Relaxed surfaces of IrCu3H (Imma)

Miller indices refer to the conventional cell with roughly a = 5.3 Å, b = 7.5 Å, c = 5.3 Å. A slab's termination, or an adsorbate's site, needn't be the most stable one. Unless it was free, the lattice is the bulk crystal's, which may come from another functional.

A (011) slab (12 Cu, 4 H and 4 Ir atoms), relaxed in RPBE:
20
Lattice="5.3376 0 0 2.6688 4.6903 0 0 0 23.1094" pbc="T T F"
H 3.86 2.37 7.39
Cu 1.357 0.731 8.306
Cu 4.032 0.711 8.291
Ir 2.654 3.07 8.346
Cu 5.374 3.057 8.296
Cu 4.011 2.342 10.438
Cu 6.659 2.325 10.447
Cu 2.682 4.61 10.396
Ir 5.353 4.635 10.47
H 1.381 0.685 11.515
H 4.049 0.728 11.595
Ir 5.353 1.468 12.64
Cu 2.682 1.493 12.714
Cu 4.011 3.761 12.671
Cu 6.659 3.778 12.662
Cu 1.364 0.701 14.818
Cu 4.026 0.682 14.803
Ir 2.654 3.034 14.763
Cu 5.374 3.046 14.813
H 3.86 3.733 15.719

A (011) slab with C added as an adsorbate (1 C, 12 Cu, 4 H and 4 Ir atoms), relaxed in RPBE with the first 11 atoms held:
21
Lattice="5.3376 0 0 2.6688 4.6903 0 0 0 23.1094" pbc="T T F"
H 3.86 2.37 6.14
Cu 4.032 0.711 7.041
Cu 5.374 3.057 7.046
Cu 1.357 0.731 7.056
Ir 2.654 3.07 7.096
Cu 2.682 4.61 9.146
Cu 4.011 2.342 9.188
Cu 6.659 2.325 9.197
Ir 5.353 4.635 9.22
H 1.381 0.685 10.265
H 4.049 0.728 10.345
Ir 5.341 1.461 11.395
Cu 4.019 3.764 11.425
Cu 6.677 3.76 11.422
Cu 2.675 1.526 11.456
Cu 5.344 3.064 13.494
Cu 1.321 0.68 13.605
Cu 4.031 0.677 13.61
Ir 2.674 3.065 13.645
C 2.677 1.603 14.662
H 2.695 4.386 14.673

A (011) slab with C added as an adsorbate (1 C, 12 Cu, 4 H and 4 Ir atoms), relaxed in RPBE with the first 11 atoms held:
21
Lattice="5.3376 0 0 2.6688 4.6903 0 0 0 23.1094" pbc="T T F"
H 3.86 2.37 6.14
Cu 4.032 0.711 7.041
Cu 5.374 3.057 7.046
Cu 1.357 0.731 7.056
Ir 2.654 3.07 7.096
Cu 2.682 4.61 9.146
Cu 4.011 2.342 9.188
Cu 6.659 2.325 9.197
Ir 5.353 4.635 9.22
H 1.381 0.685 10.265
H 4.049 0.728 10.345
Ir 5.333 1.444 11.379
Cu 6.66 3.737 11.449
Cu 4.036 3.758 11.428
Cu 2.658 1.498 11.491
Cu 3.931 0.594 13.507
Cu 1.206 0.591 13.657
Cu 5.219 2.9 13.672
Ir 2.571 2.951 13.666
H 3.771 3.673 14.625
C 1.396 2.216 14.789

A (011) slab with C added as an adsorbate (1 C, 12 Cu, 4 H and 4 Ir atoms), relaxed in RPBE with the first 11 atoms held:
21
Lattice="5.3376 0 0 2.6688 4.6903 0 0 0 23.1094" pbc="T T F"
H 3.86 2.37 6.14
Cu 4.032 0.711 7.041
Cu 5.374 3.057 7.046
Cu 1.357 0.731 7.056
Ir 2.654 3.07 7.096
Cu 2.682 4.61 9.146
Cu 4.011 2.342 9.188
Cu 6.659 2.325 9.197
Ir 5.353 4.635 9.22
H 1.381 0.685 10.265
H 4.049 0.728 10.345
Ir 5.362 1.457 11.423
Cu 3.997 3.74 11.405
Cu 6.646 3.765 11.41
Cu 2.679 1.47 11.468
Cu 3.959 0.626 13.535
Cu 1.347 0.687 13.632
Ir 2.636 3.002 13.558
Cu 5.363 3.012 13.616
C 3.876 3.721 14.753
H 3.963 3.755 15.85

A (011) slab (12 Cu, 4 H and 4 Ir atoms), relaxed in RPBE with the first 11 atoms held:
20
Lattice="5.3376 0 0 2.6688 4.6903 0 0 0 23.1094" pbc="T T F"
H 3.86 2.37 6.14
Cu 4.032 0.711 7.041
Cu 5.374 3.057 7.046
Cu 1.357 0.731 7.056
Ir 2.654 3.07 7.096
Cu 2.682 4.61 9.146
Cu 4.011 2.342 9.188
Cu 6.659 2.325 9.197
Ir 5.353 4.635 9.22
H 1.381 0.685 10.265
H 4.049 0.728 10.345
Ir 5.331 1.484 11.39
Cu 4.017 3.78 11.431
Cu 6.67 3.774 11.425
Cu 2.663 1.49 11.47
Ir 2.666 3.065 13.526
Cu 1.356 0.719 13.568
Cu 3.967 0.717 13.568
Cu 5.34 3.073 13.561
H 2.673 4.384 14.556
